Relaxed structures from a DFT study of these cases:
- a 2-atom Mo cluster on TiN(111), with a full layer of F in the places of the next N
- a single Mo adatom on TiN(111), with a full layer of F in the places of the next N
- a 3-atom Mo cluster on TiN(111), with a full layer of F in the places of the next N
- a 4-atom Mo cluster on TiN(111), with a full layer of F in the places of the next N
- a 5-atom Mo cluster on TiN(111), with a full layer of F in the places of the next N
- a 6-atom Mo cluster on TiN(111), with a full layer of F in the places of the next N

They can include metastable forms and reference structures, such as a clean host or a free molecule. Learned potentials proposed many of the starting structures, and made any amorphous part.

A slab (F12Mo2N36O12Ti48), relaxed in r2SCAN+rVV10 with the first 48 atoms held:
110
Lattice="10.3475 0 0 -5.1737 8.9612 0 0 0 27.9" pbc="T T F"
O 1.725 0 2
O 6.898 0 2
O -0.862 1.494 2
O 4.311 1.494 2
O 1.725 2.987 2
O 6.898 2.987 2
O -0.862 4.481 2
O 4.311 4.481 2
O -3.449 5.974 2
O 1.725 5.974 2
O -0.862 7.468 2
O 4.311 7.468 2
Ti 3.449 0 2.95
Ti 8.623 0 2.95
Ti 0.862 1.494 2.95
Ti 6.036 1.494 2.95
Ti -1.725 2.987 2.95
Ti 3.449 2.987 2.95
Ti 0.862 4.481 2.95
Ti 6.036 4.481 2.95
Ti -1.725 5.974 2.95
Ti 3.449 5.974 2.95
Ti -4.312 7.468 2.95
Ti 0.862 7.468 2.95
N 0 0 4.17
N 5.174 0 4.17
N 2.587 1.494 4.17
N 7.761 1.494 4.17
N 0 2.987 4.17
N 5.174 2.987 4.17
N -2.587 4.481 4.17
N 2.587 4.481 4.17
N 0 5.974 4.17
N 5.174 5.974 4.17
N -2.587 7.468 4.17
N 2.587 7.468 4.17
Ti 1.725 0 5.389
Ti 6.898 0 5.389
Ti -0.862 1.494 5.389
Ti 4.311 1.494 5.389
Ti 1.725 2.987 5.389
Ti 6.898 2.987 5.389
Ti -0.862 4.481 5.389
Ti 4.311 4.481 5.389
Ti -3.449 5.974 5.389
Ti 1.725 5.974 5.389
Ti -0.862 7.468 5.389
Ti 4.311 7.468 5.389
N 8.621 0.001 6.624
N 0.862 1.493 6.631
N 6.038 1.493 6.624
N 3.447 2.99 6.624
N 8.621 2.985 6.622
N 0.866 4.48 6.624
N 6.036 4.481 6.631
N -1.726 5.976 6.623
N 3.447 5.971 6.624
N -4.309 7.466 6.624
N 0.863 7.467 6.631
N -1.726 8.959 6.623
Ti 5.168 0.007 7.876
Ti 2.595 1.492 7.874
Ti 7.76 1.493 7.87
Ti -0.006 2.993 7.873
Ti 5.168 2.982 7.877
Ti -2.578 4.479 7.875
Ti 2.588 4.481 7.875
Ti -0.004 5.967 7.875
Ti 5.167 5.98 7.876
Ti -2.586 7.467 7.871
Ti 2.596 7.465 7.876
Ti 5.169 8.953 7.877
N 4.312 1.491 9.044
N -0.869 4.48 9.04
N 4.311 7.468 9.046
N 6.903 0.006 9.095
N 9.475 1.494 9.091
N 1.729 2.995 9.098
N 6.904 2.978 9.093
N 4.3 4.481 9.1
N -3.444 5.981 9.096
N 1.732 5.964 9.1
N -0.873 7.468 9.091
N -3.443 8.955 9.091
Ti 3.469 0.034 10.175
Ti 0.859 1.491 10.167
Ti 5.996 1.495 10.173
Ti 3.478 2.942 10.17
Ti -1.704 3.02 10.174
Ti 0.804 4.481 10.165
Ti 6.035 4.476 10.169
Ti -1.699 5.941 10.174
Ti 3.477 6.018 10.179
Ti 0.857 7.465 10.168
Ti 5.997 7.473 10.171
Ti 3.473 8.929 10.174
F 0.009 0.011 11.443
F 2.573 1.497 11.442
F 7.761 1.494 11.377
F 0.008 2.978 11.443
F 5.182 2.992 11.441
F 2.559 4.463 11.418
F 7.749 4.48 11.437
F 5.204 5.973 11.441
F -2.586 7.468 11.378
F 2.568 7.475 11.434
F 0.005 8.949 11.436
F 0.01 5.979 11.45
Mo 2.658 4.666 13.939
Mo 4.311 5.607 14.56

A slab (F12Mo2N36O12Ti48), relaxed in r2SCAN+rVV10 with the first 48 atoms held:
110
Lattice="10.3475 0 0 -5.1737 8.9612 0 0 0 27.9" pbc="T T F"
O 1.725 0 2
O 6.898 0 2
O -0.862 1.494 2
O 4.311 1.494 2
O 1.725 2.987 2
O 6.898 2.987 2
O -0.862 4.481 2
O 4.311 4.481 2
O -3.449 5.974 2
O 1.725 5.974 2
O -0.862 7.468 2
O 4.311 7.468 2
Ti 3.449 0 2.95
Ti 8.623 0 2.95
Ti 0.862 1.494 2.95
Ti 6.036 1.494 2.95
Ti -1.725 2.987 2.95
Ti 3.449 2.987 2.95
Ti 0.862 4.481 2.95
Ti 6.036 4.481 2.95
Ti -1.725 5.974 2.95
Ti 3.449 5.974 2.95
Ti -4.312 7.468 2.95
Ti 0.862 7.468 2.95
N 0 0 4.17
N 5.174 0 4.17
N 2.587 1.494 4.17
N 7.761 1.494 4.17
N 0 2.987 4.17
N 5.174 2.987 4.17
N -2.587 4.481 4.17
N 2.587 4.481 4.17
N 0 5.974 4.17
N 5.174 5.974 4.17
N -2.587 7.468 4.17
N 2.587 7.468 4.17
Ti 1.725 0 5.389
Ti 6.898 0 5.389
Ti -0.862 1.494 5.389
Ti 4.311 1.494 5.389
Ti 1.725 2.987 5.389
Ti 6.898 2.987 5.389
Ti -0.862 4.481 5.389
Ti 4.311 4.481 5.389
Ti -3.449 5.974 5.389
Ti 1.725 5.974 5.389
Ti -0.862 7.468 5.389
Ti 4.311 7.468 5.389
N 8.625 -0.001 6.622
N 0.861 1.491 6.623
N 6.034 1.495 6.624
N -1.726 2.987 6.631
N 3.451 2.986 6.622
N 0.86 4.483 6.624
N 6.035 4.478 6.624
N -1.722 5.973 6.624
N 3.449 5.974 6.631
N -4.313 7.469 6.624
N 0.86 7.464 6.624
N -1.725 8.96 6.631
Ti 10.345 -0.001 7.87
Ti 2.582 1.501 7.874
Ti 7.756 1.485 7.877
Ti 0.008 2.986 7.874
Ti 5.172 2.986 7.87
Ti -2.59 4.489 7.876
Ti 2.583 4.473 7.874
Ti -0.003 5.974 7.875
Ti 5.183 5.973 7.876
Ti -2.589 7.459 7.878
Ti 2.582 7.475 7.873
Ti 0.008 8.959 7.876
N 6.899 0.002 9.041
N 1.727 2.981 9.039
N 6.897 5.973 9.045
N 1.715 0 9.095
N 4.315 1.502 9.094
N 9.489 1.483 9.092
N 6.889 2.988 9.095
N -0.858 4.491 9.102
N 4.315 4.471 9.091
N 1.714 5.974 9.097
N -0.858 7.457 9.1
N 4.313 7.476 9.093
Ti 3.451 0 10.17
Ti 8.58 0.001 10.174
Ti 0.879 1.531 10.175
Ti 6.057 1.457 10.174
Ti -1.723 2.983 10.169
Ti 3.407 2.99 10.174
Ti 0.893 4.43 10.165
Ti 6.053 4.517 10.175
Ti -1.78 5.976 10.179
Ti 3.451 5.971 10.167
Ti 6.052 7.431 10.171
Ti 0.888 7.516 10.169
F 5.165 0 11.441
F 10.345 -0.001 11.376
F 2.591 1.483 11.437
F 7.767 1.504 11.438
F -0.01 2.993 11.448
F 5.172 2.986 11.375
F 2.59 4.492 11.445
F 7.758 4.459 11.435
F 0.028 5.963 11.417
F 5.158 5.974 11.443
F -2.601 7.493 11.44
F 2.589 7.453 11.443
Mo -0.157 5.958 13.937
Mo -1.92 6.632 14.599

A slab (F12Mo2N36O12Ti48, net moment 0.3 μB), relaxed in r2SCAN+rVV10 with the first 48 atoms held:
110
Lattice="10.3475 0 0 -5.1737 8.9612 0 0 0 27.9" pbc="T T F"
O 1.725 0 2
O 6.898 0 2
O -0.862 1.494 2
O 4.311 1.494 2
O 1.725 2.987 2
O 6.898 2.987 2
O -0.862 4.481 2
O 4.311 4.481 2
O -3.449 5.974 2
O 1.725 5.974 2
O -0.862 7.468 2
O 4.311 7.468 2
Ti 3.449 0 2.95
Ti 8.623 0 2.95
Ti 0.862 1.494 2.95
Ti 6.036 1.494 2.95
Ti -1.725 2.987 2.95
Ti 3.449 2.987 2.95
Ti 0.862 4.481 2.95
Ti 6.036 4.481 2.95
Ti -1.725 5.974 2.95
Ti 3.449 5.974 2.95
Ti -4.312 7.468 2.95
Ti 0.862 7.468 2.95
N 0 0 4.17
N 5.174 0 4.17
N 2.587 1.494 4.17
N 7.761 1.494 4.17
N 0 2.987 4.17
N 5.174 2.987 4.17
N -2.587 4.481 4.17
N 2.587 4.481 4.17
N 0 5.974 4.17
N 5.174 5.974 4.17
N -2.587 7.468 4.17
N 2.587 7.468 4.17
Ti 1.725 0 5.389
Ti 6.898 0 5.389
Ti -0.862 1.494 5.389
Ti 4.311 1.494 5.389
Ti 1.725 2.987 5.389
Ti 6.898 2.987 5.389
Ti -0.862 4.481 5.389
Ti 4.311 4.481 5.389
Ti -3.449 5.974 5.389
Ti 1.725 5.974 5.389
Ti -0.862 7.468 5.389
Ti 4.311 7.468 5.389
N 3.453 0 6.625
N 8.623 0 6.633
N 0.861 1.497 6.624
N 6.034 1.492 6.623
N -1.721 2.988 6.624
N 3.45 2.988 6.633
N 0.861 4.478 6.623
N 6.034 4.484 6.624
N -1.724 5.975 6.633
N 3.451 5.974 6.625
N 0.861 7.47 6.625
N 6.035 7.465 6.623
Ti 0.011 0.001 7.87
Ti 5.175 0 7.87
Ti 2.583 1.485 7.874
Ti 7.756 1.504 7.87
Ti -0.001 2.986 7.872
Ti 5.184 2.987 7.875
Ti 2.581 4.489 7.875
Ti 7.756 4.473 7.875
Ti 0.01 5.973 7.873
Ti 5.173 5.976 7.87
Ti -2.592 7.477 7.876
Ti 2.582 7.459 7.879
N 6.892 2.987 9.033
N 1.725 5.974 9.039
N -3.446 8.955 9.033
N 6.886 0 9.097
N -0.855 1.505 9.102
N 4.322 1.485 9.1
N 1.712 2.989 9.101
N -0.855 4.47 9.102
N 4.318 4.491 9.1
N 6.886 5.98 9.101
N -0.857 7.478 9.1
N 4.317 7.457 9.098
Ti 3.401 0.006 10.178
Ti 0.903 1.446 10.159
Ti 6.062 1.535 10.178
Ti 3.449 2.986 10.172
Ti 8.56 2.994 10.162
Ti 6.065 4.442 10.178
Ti 0.892 4.534 10.178
Ti -1.724 5.973 10.172
Ti 3.4 5.973 10.179
Ti 0.886 7.424 10.179
Ti -4.288 7.509 10.178
Ti 3.444 8.957 10.156
F 5.177 0.002 11.373
F -0.015 2.96 11.426
F 5.16 2.987 11.445
F 2.594 4.466 11.449
F 5.175 5.978 11.374
F -2.58 7.455 11.445
F 10.314 0.037 11.505
F 2.586 1.509 11.454
F 7.8 1.482 11.497
F -2.572 4.486 11.454
F -0.016 5.973 11.451
F 2.602 7.494 11.45
Mo -0.666 1.579 13.521
Mo -0.213 1.646 15.454

A slab (F12Mo2N36O12Ti48, net moment 0.3 μB), relaxed in r2SCAN+rVV10 with the first 48 atoms held:
110
Lattice="10.3475 0 0 -5.1737 8.9612 0 0 0 27.9" pbc="T T F"
O 1.725 0 2
O 6.898 0 2
O -0.862 1.494 2
O 4.311 1.494 2
O 1.725 2.987 2
O 6.898 2.987 2
O -0.862 4.481 2
O 4.311 4.481 2
O -3.449 5.974 2
O 1.725 5.974 2
O -0.862 7.468 2
O 4.311 7.468 2
Ti 3.449 0 2.95
Ti 8.623 0 2.95
Ti 0.862 1.494 2.95
Ti 6.036 1.494 2.95
Ti -1.725 2.987 2.95
Ti 3.449 2.987 2.95
Ti 0.862 4.481 2.95
Ti 6.036 4.481 2.95
Ti -1.725 5.974 2.95
Ti 3.449 5.974 2.95
Ti -4.312 7.468 2.95
Ti 0.862 7.468 2.95
N 0 0 4.17
N 5.174 0 4.17
N 2.587 1.494 4.17
N 7.761 1.494 4.17
N 0 2.987 4.17
N 5.174 2.987 4.17
N -2.587 4.481 4.17
N 2.587 4.481 4.17
N 0 5.974 4.17
N 5.174 5.974 4.17
N -2.587 7.468 4.17
N 2.587 7.468 4.17
Ti 1.725 0 5.389
Ti 6.898 0 5.389
Ti -0.862 1.494 5.389
Ti 4.311 1.494 5.389
Ti 1.725 2.987 5.389
Ti 6.898 2.987 5.389
Ti -0.862 4.481 5.389
Ti 4.311 4.481 5.389
Ti -3.449 5.974 5.389
Ti 1.725 5.974 5.389
Ti -0.862 7.468 5.389
Ti 4.311 7.468 5.389
N 3.447 0.002 6.624
N 0.865 1.494 6.624
N 6.036 1.494 6.632
N -1.725 2.99 6.624
N 3.447 2.986 6.623
N 0.862 4.481 6.634
N 6.039 4.482 6.624
N -1.726 5.971 6.623
N 3.448 5.977 6.624
N -4.311 7.468 6.634
N 0.865 7.466 6.624
N 3.449 8.958 6.623
Ti -0.004 0.01 7.874
Ti 2.587 1.492 7.872
Ti 7.773 1.494 7.872
Ti -0.005 2.978 7.877
Ti 5.168 2.998 7.872
Ti 2.597 4.482 7.874
Ti 7.759 4.478 7.87
Ti -0.005 5.983 7.876
Ti 5.168 5.966 7.877
Ti -2.577 7.468 7.876
Ti 2.585 7.467 7.872
Ti -0.007 8.95 7.87
N -0.861 1.494 9.039
N 4.31 4.482 9.039
N -0.863 7.467 9.04
N 1.733 0.01 9.099
N 4.296 1.493 9.096
N 1.733 2.978 9.103
N 6.906 3.001 9.093
N -0.874 4.478 9.103
N 1.729 5.987 9.099
N 6.901 5.963 9.103
N 4.3 7.47 9.103
N 1.732 8.948 9.096
Ti 6.037 1.495 10.131
Ti 8.652 0.042 10.177
Ti 0.813 1.492 10.179
Ti -1.698 2.945 10.177
Ti 3.471 3.033 10.178
Ti 0.865 4.484 10.173
Ti 5.987 4.482 10.177
Ti 3.472 5.93 10.179
Ti -1.7 6.017 10.178
Ti -4.31 7.472 10.173
Ti 0.812 7.465 10.178
Ti -1.702 8.916 10.178
F 2.597 1.494 11.377
F 0.006 3.002 11.447
F 7.756 4.473 11.377
F 0.008 5.962 11.45
F 5.184 5.987 11.447
F 2.582 7.477 11.377
F 5.199 0.044 11.501
F 7.71 1.493 11.502
F 5.199 2.943 11.502
F 2.573 4.478 11.452
F -2.601 7.469 11.45
F 5.178 8.948 11.452
Mo 6.049 1.495 13.557
Mo 6.074 1.499 15.543

A slab (F12Mo2N36O12Ti48, net moment 0.6 μB), relaxed in r2SCAN+rVV10 with the first 48 atoms held:
110
Lattice="10.3475 0 0 -5.1737 8.9612 0 0 0 27.9" pbc="T T F"
O 1.725 0 2
O 6.898 0 2
O -0.862 1.494 2
O 4.311 1.494 2
O 1.725 2.987 2
O 6.898 2.987 2
O -0.862 4.481 2
O 4.311 4.481 2
O -3.449 5.974 2
O 1.725 5.974 2
O -0.862 7.468 2
O 4.311 7.468 2
Ti 3.449 0 2.95
Ti 8.623 0 2.95
Ti 0.862 1.494 2.95
Ti 6.036 1.494 2.95
Ti -1.725 2.987 2.95
Ti 3.449 2.987 2.95
Ti 0.862 4.481 2.95
Ti 6.036 4.481 2.95
Ti -1.725 5.974 2.95
Ti 3.449 5.974 2.95
Ti -4.312 7.468 2.95
Ti 0.862 7.468 2.95
N 0 0 4.17
N 5.174 0 4.17
N 2.587 1.494 4.17
N 7.761 1.494 4.17
N 0 2.987 4.17
N 5.174 2.987 4.17
N -2.587 4.481 4.17
N 2.587 4.481 4.17
N 0 5.974 4.17
N 5.174 5.974 4.17
N -2.587 7.468 4.17
N 2.587 7.468 4.17
Ti 1.725 0 5.389
Ti 6.898 0 5.389
Ti -0.862 1.494 5.389
Ti 4.311 1.494 5.389
Ti 1.725 2.987 5.389
Ti 6.898 2.987 5.389
Ti -0.862 4.481 5.389
Ti 4.311 4.481 5.389
Ti -3.449 5.974 5.389
Ti 1.725 5.974 5.389
Ti -0.862 7.468 5.389
Ti 4.311 7.468 5.389
N 8.625 0.02 6.623
N 0.871 1.499 6.619
N 6.035 1.497 6.635
N -1.73 2.997 6.616
N 3.448 2.978 6.612
N 0.861 4.481 6.614
N 6.022 4.479 6.627
N -1.73 5.96 6.616
N 3.444 5.983 6.619
N -4.309 7.467 6.623
N 0.873 7.467 6.612
N -1.713 8.951 6.62
Ti 0.014 0.007 7.84
Ti 2.625 4.467 7.837
Ti -0.014 6.009 7.839
Ti 2.624 1.467 7.852
Ti 7.766 1.531 7.876
Ti -0.031 2.971 7.86
Ti 5.14 2.986 7.882
Ti 7.729 4.459 7.878
Ti 5.157 5.988 7.861
Ti -2.577 7.451 7.854
Ti 2.595 7.504 7.858
Ti 0.022 8.943 7.865
N 1.752 2.979 9.013
N 1.728 6.011 9.02
N -0.827 7.453 9.046
N 1.732 0.006 9.082
N -0.861 1.523 9.087
N 4.269 1.534 9.136
N 6.945 2.995 9.136
N 4.271 4.449 9.097
N -0.906 4.462 9.054
N -3.425 5.972 9.088
N 4.306 7.478 9.067
N 1.708 8.916 9.127
Ti 8.659 0.028 10.139
Ti 6.022 1.501 10.123
Ti 0.86 4.493 10.068
Ti 5.987 4.484 10.148
Ti 6.029 7.475 10.135
Ti -1.686 8.896 10.143
Ti 0.875 1.581 10.188
Ti 3.391 5.935 10.184
Ti -1.666 5.973 10.196
Ti -1.558 3.015 10.43
Ti 3.287 3.108 10.441
Ti 0.79 7.316 10.373
F 5.171 0.082 11.381
F 2.624 1.263 11.409
F 7.683 1.419 11.369
F 5.222 2.97 11.393
F 7.663 4.605 11.377
F 5.171 6.014 11.398
F -2.603 7.441 11.401
F 2.716 7.577 11.409
F -5.14 8.944 11.406
Mo 0.764 3.229 12.348
Mo 1.722 5.186 12.337
F 0.51 6.802 12.388
F -1.186 3.027 12.525
F 2.946 3.429 12.556

A slab (F12Mo2N36O12Ti48), relaxed in RPBE with the first 48 atoms held:
110
Lattice="10.3475 0 0 -5.1737 8.9612 0 0 0 27.9" pbc="T T F"
O 1.725 0 2
O 6.898 0 2
O -0.862 1.494 2
O 4.311 1.494 2
O 1.725 2.987 2
O 6.898 2.987 2
O -0.862 4.481 2
O 4.311 4.481 2
O -3.449 5.974 2
O 1.725 5.974 2
O -0.862 7.468 2
O 4.311 7.468 2
Ti 3.449 0 2.95
Ti 8.623 0 2.95
Ti 0.862 1.494 2.95
Ti 6.036 1.494 2.95
Ti -1.725 2.987 2.95
Ti 3.449 2.987 2.95
Ti 0.862 4.481 2.95
Ti 6.036 4.481 2.95
Ti -1.725 5.974 2.95
Ti 3.449 5.974 2.95
Ti -4.312 7.468 2.95
Ti 0.862 7.468 2.95
N 0 0 4.17
N 5.174 0 4.17
N 2.587 1.494 4.17
N 7.761 1.494 4.17
N 0 2.987 4.17
N 5.174 2.987 4.17
N -2.587 4.481 4.17
N 2.587 4.481 4.17
N 0 5.974 4.17
N 5.174 5.974 4.17
N -2.587 7.468 4.17
N 2.587 7.468 4.17
Ti 1.725 0 5.389
Ti 6.898 0 5.389
Ti -0.862 1.494 5.389
Ti 4.311 1.494 5.389
Ti 1.725 2.987 5.389
Ti 6.898 2.987 5.389
Ti -0.862 4.481 5.389
Ti 4.311 4.481 5.389
Ti -3.449 5.974 5.389
Ti 1.725 5.974 5.389
Ti -0.862 7.468 5.389
Ti 4.311 7.468 5.389
N 8.621 0.002 6.658
N 0.862 1.494 6.665
N 6.038 1.494 6.658
N 3.448 2.989 6.658
N 8.622 2.985 6.658
N 0.864 4.481 6.658
N 6.036 4.481 6.666
N -1.726 5.976 6.658
N 3.448 5.972 6.658
N -4.309 7.467 6.658
N 0.862 7.467 6.665
N -1.726 8.959 6.658
Ti 5.169 0.008 7.922
Ti 2.597 1.494 7.925
Ti 7.761 1.493 7.928
Ti -0.005 2.995 7.924
Ti 5.169 2.979 7.925
Ti -2.578 4.481 7.922
Ti 2.587 4.481 7.925
Ti -0.005 5.966 7.925
Ti 5.169 5.983 7.925
Ti -2.587 7.468 7.928
Ti 2.596 7.467 7.925
Ti 5.169 8.953 7.922
N 4.312 1.493 9.123
N -0.863 4.481 9.122
N 4.312 7.468 9.123
N 6.903 0.007 9.173
N 9.477 1.494 9.173
N 1.728 2.994 9.172
N 6.902 2.98 9.173
N 4.304 4.48 9.173
N -3.445 5.981 9.173
N 1.728 5.967 9.173
N -0.871 7.468 9.173
N -3.445 8.954 9.173
Ti 3.472 0.035 10.274
Ti 0.861 1.493 10.269
Ti 5.994 1.491 10.274
Ti -1.705 3.024 10.273
Ti 3.469 2.952 10.271
Ti 0.821 4.48 10.27
Ti 6.037 4.481 10.27
Ti -1.705 5.937 10.273
Ti 3.47 6.009 10.273
Ti 0.862 7.469 10.269
Ti 5.994 7.469 10.274
Ti 3.472 8.926 10.274
F 7.761 1.494 11.529
F 2.583 4.478 11.536
F -2.587 7.468 11.53
F 0.006 0.011 11.596
F 2.575 1.495 11.595
F 0.007 2.978 11.595
F 5.178 2.996 11.592
F 7.751 4.48 11.595
F 0.007 5.982 11.595
F 5.182 5.965 11.593
F 2.574 7.468 11.592
F 0.005 8.951 11.596
Mo 2.452 4.368 15.498
Mo 3.803 5.13 16.706

A slab (F12Mo2N36O12Ti48), relaxed in PBEsol with the first 48 atoms held:
110
Lattice="10.3475 0 0 -5.1737 8.9612 0 0 0 27.9" pbc="T T F"
O 1.725 0 2
O 6.898 0 2
O -0.862 1.494 2
O 4.311 1.494 2
O 1.725 2.987 2
O 6.898 2.987 2
O -0.862 4.481 2
O 4.311 4.481 2
O -3.449 5.974 2
O 1.725 5.974 2
O -0.862 7.468 2
O 4.311 7.468 2
Ti 3.449 0 2.95
Ti 8.623 0 2.95
Ti 0.862 1.494 2.95
Ti 6.036 1.494 2.95
Ti -1.725 2.987 2.95
Ti 3.449 2.987 2.95
Ti 0.862 4.481 2.95
Ti 6.036 4.481 2.95
Ti -1.725 5.974 2.95
Ti 3.449 5.974 2.95
Ti -4.312 7.468 2.95
Ti 0.862 7.468 2.95
N 0 0 4.17
N 5.174 0 4.17
N 2.587 1.494 4.17
N 7.761 1.494 4.17
N 0 2.987 4.17
N 5.174 2.987 4.17
N -2.587 4.481 4.17
N 2.587 4.481 4.17
N 0 5.974 4.17
N 5.174 5.974 4.17
N -2.587 7.468 4.17
N 2.587 7.468 4.17
Ti 1.725 0 5.389
Ti 6.898 0 5.389
Ti -0.862 1.494 5.389
Ti 4.311 1.494 5.389
Ti 1.725 2.987 5.389
Ti 6.898 2.987 5.389
Ti -0.862 4.481 5.389
Ti 4.311 4.481 5.389
Ti -3.449 5.974 5.389
Ti 1.725 5.974 5.389
Ti -0.862 7.468 5.389
Ti 4.311 7.468 5.389
N 3.449 0.001 6.612
N 8.623 -0.001 6.612
N 0.862 1.493 6.612
N 6.036 1.494 6.613
N -1.725 2.987 6.612
N 3.449 2.988 6.612
N 0.864 4.481 6.613
N 6.037 4.481 6.613
N -1.724 5.974 6.612
N 3.449 5.974 6.613
N -4.312 7.467 6.613
N 0.862 7.468 6.613
Ti 2.585 1.495 7.849
Ti 7.761 1.493 7.848
Ti 0.001 2.986 7.848
Ti 0.001 5.976 7.849
Ti -2.586 7.468 7.848
Ti 5.173 0.001 7.85
Ti 5.173 2.99 7.85
Ti -2.586 4.481 7.85
Ti 2.588 4.481 7.853
Ti 5.173 5.972 7.851
Ti 2.586 7.466 7.85
Ti 5.173 8.96 7.851
N 1.725 0.001 9.05
N -0.862 1.494 9.048
N 4.311 1.493 9.048
N -0.866 4.481 9.046
N -0.863 7.468 9.049
N 4.311 7.468 9.05
N 1.725 8.96 9.05
N 1.726 2.988 9.054
N 6.899 2.987 9.051
N 4.309 4.481 9.055
N -3.449 5.974 9.051
N 1.727 5.972 9.058
Ti 8.623 0.003 10.124
Ti 0.86 1.494 10.123
Ti 6.038 1.493 10.124
Ti 3.458 2.976 10.121
Ti 8.623 2.985 10.123
Ti 0.844 4.478 10.115
Ti 6.034 4.48 10.127
Ti -1.724 5.977 10.124
Ti 3.46 5.986 10.129
Ti -4.31 7.468 10.123
Ti 0.86 7.469 10.125
Ti -1.724 8.959 10.124
F 0.002 0.003 11.38
F 2.585 1.497 11.386
F 7.761 1.494 11.38
F 0.001 2.988 11.389
F 5.176 2.983 11.381
F -2.587 4.48 11.378
F 2.562 4.468 11.448
F 0.004 5.969 11.389
F 5.186 5.981 11.384
F -2.586 7.468 11.381
F 2.584 7.472 11.38
F 0 8.96 11.379
Mo 2.487 4.548 13.898
Mo 3.945 5.362 14.806

A slab (F12Mo2N36O12Ti48), relaxed in RPBE with the first 48 atoms held:
110
Lattice="10.3475 0 0 -5.1737 8.9612 0 0 0 27.9" pbc="T T F"
O 1.725 0 2
O 6.898 0 2
O -0.862 1.494 2
O 4.311 1.494 2
O 1.725 2.987 2
O 6.898 2.987 2
O -0.862 4.481 2
O 4.311 4.481 2
O -3.449 5.974 2
O 1.725 5.974 2
O -0.862 7.468 2
O 4.311 7.468 2
Ti 3.449 0 2.95
Ti 8.623 0 2.95
Ti 0.862 1.494 2.95
Ti 6.036 1.494 2.95
Ti -1.725 2.987 2.95
Ti 3.449 2.987 2.95
Ti 0.862 4.481 2.95
Ti 6.036 4.481 2.95
Ti -1.725 5.974 2.95
Ti 3.449 5.974 2.95
Ti -4.312 7.468 2.95
Ti 0.862 7.468 2.95
N 0 0 4.17
N 5.174 0 4.17
N 2.587 1.494 4.17
N 7.761 1.494 4.17
N 0 2.987 4.17
N 5.174 2.987 4.17
N -2.587 4.481 4.17
N 2.587 4.481 4.17
N 0 5.974 4.17
N 5.174 5.974 4.17
N -2.587 7.468 4.17
N 2.587 7.468 4.17
Ti 1.725 0 5.389
Ti 6.898 0 5.389
Ti -0.862 1.494 5.389
Ti 4.311 1.494 5.389
Ti 1.725 2.987 5.389
Ti 6.898 2.987 5.389
Ti -0.862 4.481 5.389
Ti 4.311 4.481 5.389
Ti -3.449 5.974 5.389
Ti 1.725 5.974 5.389
Ti -0.862 7.468 5.389
Ti 4.311 7.468 5.389
N 3.452 0 6.658
N 8.623 0 6.667
N 0.861 1.496 6.658
N 6.034 1.491 6.658
N -1.722 2.987 6.658
N 3.449 2.987 6.667
N 0.861 4.478 6.658
N 6.034 4.483 6.658
N -1.724 5.974 6.667
N 3.452 5.974 6.658
N 0.861 7.47 6.658
N 6.035 7.465 6.658
Ti 0.011 0 7.922
Ti 5.174 0 7.925
Ti 2.581 1.484 7.923
Ti 7.755 1.503 7.922
Ti 0 2.987 7.927
Ti 5.185 2.987 7.924
Ti 2.581 4.49 7.922
Ti 7.755 4.471 7.922
Ti 0.011 5.974 7.922
Ti 5.174 5.974 7.925
Ti -2.593 7.477 7.924
Ti 2.581 7.458 7.924
N 1.725 0 9.112
N 6.898 2.987 9.112
N 1.725 5.974 9.112
N 6.888 0 9.176
N -0.857 1.502 9.176
N 4.317 1.485 9.177
N 1.715 2.987 9.177
N -0.857 4.472 9.177
N 4.317 4.489 9.177
N 6.888 5.975 9.177
N -0.858 7.476 9.177
N 4.316 7.459 9.177
Ti 3.398 0.001 10.275
Ti 8.623 0.001 10.269
Ti 0.888 1.448 10.274
Ti 6.062 1.537 10.275
Ti 3.448 2.987 10.27
Ti 8.57 2.987 10.273
Ti 6.063 4.438 10.275
Ti 0.889 4.527 10.275
Ti -1.724 5.973 10.27
Ti 3.398 5.973 10.276
Ti 0.887 7.423 10.275
Ti -4.287 7.513 10.275
F 5.174 0 11.521
F -0.002 2.986 11.524
F 5.174 5.974 11.521
F 10.332 0.002 11.602
F 2.593 1.506 11.6
F 7.769 1.483 11.605
F 5.161 2.987 11.598
F -2.578 4.49 11.602
F 2.593 4.468 11.6
F -0.014 5.973 11.6
F -2.58 7.455 11.598
F 2.595 7.481 11.599
Mo 9.054 2.178 15.57
Mo -0.967 2.251 17.505
